Relaxed structures: I-42d CdSnP2(110) on Pm-3m BaSnO3(110)

1 cell of CdSnP2(110) on 2 of BaSnO3(110), with [1-11] along [1-11]; the film is strained by +0.9% and −1.4% in the plane and +0.0% along its normal. The learned potential PET-MAD placed the film on the substrate, for up to three pairs of terminations. DFT then relaxed up to 6 Å on each side of the interface, with the rest of the substrate held and the rest of the film rigid, and the same atoms of each slab alone.

The interface (14 Ba, 11 Cd, 42 O, 22 P and 25 Sn atoms), relaxed in r2SCAN+rVV10:
114
Lattice="4.1233 5.8312 0 -4.1233 5.8312 0 0 0 56" pbc="T T F"
O -2.061 4.471 6.699
O 2.063 4.471 6.699
Ba 0.001 5.684 7.707
Ba 0.001 11.515 7.707
O 0.001 2.621 7.851
Sn -2.06 2.974 7.948
Sn 2.063 2.974 7.948
O 0.001 8.452 7.851
O -2.061 7.136 9.147
O 2.062 7.136 9.147
O -2.065 4.23 9.519
O 2.058 4.23 9.519
O -0.001 0.017 10.778
Ba -0.003 2.889 10.829
Sn -2.062 5.826 10.782
O -0.001 5.848 10.778
Sn 2.061 5.826 10.782
Ba -0.002 8.72 10.829
O -2.062 4.373 12.251
O 2.062 4.373 12.251
O -2.062 7.289 12.251
O 2.062 7.289 12.251
Ba 0 0 13.709
Sn -2.062 2.916 13.709
O 0 2.916 13.709
Sn 2.062 2.916 13.709
Ba 0 5.831 13.709
O 0 8.747 13.709
O -2.062 4.373 15.167
O 2.062 4.373 15.167
O -2.062 7.289 15.167
O 2.062 7.289 15.167
O 0 0 16.625
Ba 0 2.916 16.625
Sn -2.062 5.831 16.625
O 0 5.831 16.625
Sn 2.062 5.831 16.625
Ba 0 8.747 16.625
O -2.062 4.373 18.082
O 2.062 4.373 18.082
O -2.062 7.289 18.082
O 2.062 7.289 18.082
Ba 0 0 19.54
Sn -2.062 2.916 19.54
O 0 2.916 19.54
Sn 2.062 2.916 19.54
Ba 0 5.831 19.54
O 0 8.747 19.54
O -2.062 4.373 20.998
O 2.062 4.373 20.998
O -2.062 7.289 20.998
O 2.062 7.289 20.998
Sn -2.065 5.819 22.449
O 4.118 5.827 22.449
Ba 0.003 8.743 22.419
Ba -0.019 2.905 22.451
Sn 2.062 5.836 22.463
O 0.001 5.862 22.468
O -2.07 4.297 23.808
O 2.009 4.359 23.877
O -2.099 7.174 24.016
O 2.142 7.205 24.031
O -0.032 8.599 25.117
O 0.024 2.871 25.333
Sn 2.064 2.934 25.303
Ba -4.06 5.81 25.415
Ba -0.018 5.751 25.397
Sn 2.016 8.773 25.368
O -1.966 4.495 26.616
O 2.488 4.296 26.762
P 1.314 7.518 27.787
P -2.726 7.622 28.038
Sn -0.669 9.039 28.234
Cd -0.822 3.252 28.262
Cd 1.533 6.3 30.033
Sn -2.65 6.168 30.08
P -0.559 4.809 30.209
P -0.585 10.589 30.175
P -2.691 7.638 32.147
Sn -0.579 3.305 32.223
P 1.5 7.675 32.223
Cd -0.613 9.107 32.262
P -0.556 4.756 34.268
Cd -2.642 6.236 34.293
Sn 1.475 6.232 34.301
P -0.611 10.601 34.332
Cd -0.581 3.319 36.393
P -2.617 7.672 36.419
P 1.451 7.685 36.355
Sn -0.585 9.148 36.385
P -0.556 10.588 38.447
P -0.611 4.77 38.511
Sn -2.648 6.232 38.48
Cd 1.481 6.236 38.472
P -2.673 7.685 40.535
Sn -0.585 3.317 40.565
P 1.506 7.672 40.598
Cd -0.581 9.15 40.572
P -0.556 4.756 42.627
Cd -2.642 6.236 42.652
Sn 1.475 6.232 42.66
P -0.611 10.601 42.691
Cd -0.574 3.289 44.71
Sn -0.59 9.137 44.725
P -2.609 7.642 44.778
P 1.447 7.654 44.754
P -0.569 10.599 46.773
P -0.544 4.756 46.85
Sn -2.616 6.179 46.853
Cd 1.503 6.295 46.984
Sn -0.672 2.884 48.484
Cd -0.494 8.747 48.494
P -2.686 7.491 49.006
P 1.541 7.51 49.291

The strained slab of I-42d CdSnP2(110) alone (11 Cd, 22 P and 11 Sn atoms), relaxed in r2SCAN+rVV10:
44
Lattice="4.1233 5.8312 0 -4.1233 5.8312 0 0 0 35.84" pbc="T T F"
P 1.426 7.486 7.087
P -2.599 7.463 7.389
Cd -0.666 2.88 7.902
Sn -0.486 8.677 7.931
Cd 1.433 6.291 9.409
Sn -2.674 6.16 9.536
P -0.635 10.577 9.537
P -0.603 4.736 9.62
P -2.689 7.618 11.611
Sn -0.587 3.276 11.67
P 1.493 7.634 11.651
Cd -0.611 9.108 11.682
P -0.58 4.732 13.71
Cd -2.665 6.212 13.735
Sn 1.452 6.208 13.743
P -0.634 10.576 13.774
Cd -0.604 3.295 15.835
P 1.427 7.661 15.797
Sn -0.608 9.124 15.827
P -2.64 7.648 15.861
Sn -2.672 6.208 17.922
Cd 1.458 6.212 17.914
P -0.58 10.563 17.889
P -0.634 4.745 17.953
Sn -0.608 3.292 20.006
P 1.483 7.648 20.04
P -2.696 7.661 19.977
Cd -0.604 9.126 20.014
P -0.58 4.732 22.069
Cd -2.665 6.212 22.094
Sn 1.452 6.208 22.102
P -0.634 10.576 22.133
Cd -0.597 3.264 24.152
P -2.633 7.617 24.22
P 1.424 7.629 24.196
Sn -0.613 9.113 24.167
P -0.592 10.574 26.215
P -0.567 4.731 26.292
Sn -2.639 6.154 26.295
Cd 1.48 6.271 26.426
Sn -0.695 2.86 27.926
Cd -0.517 8.722 27.936
P -2.709 7.467 28.448
P 1.518 7.486 28.733
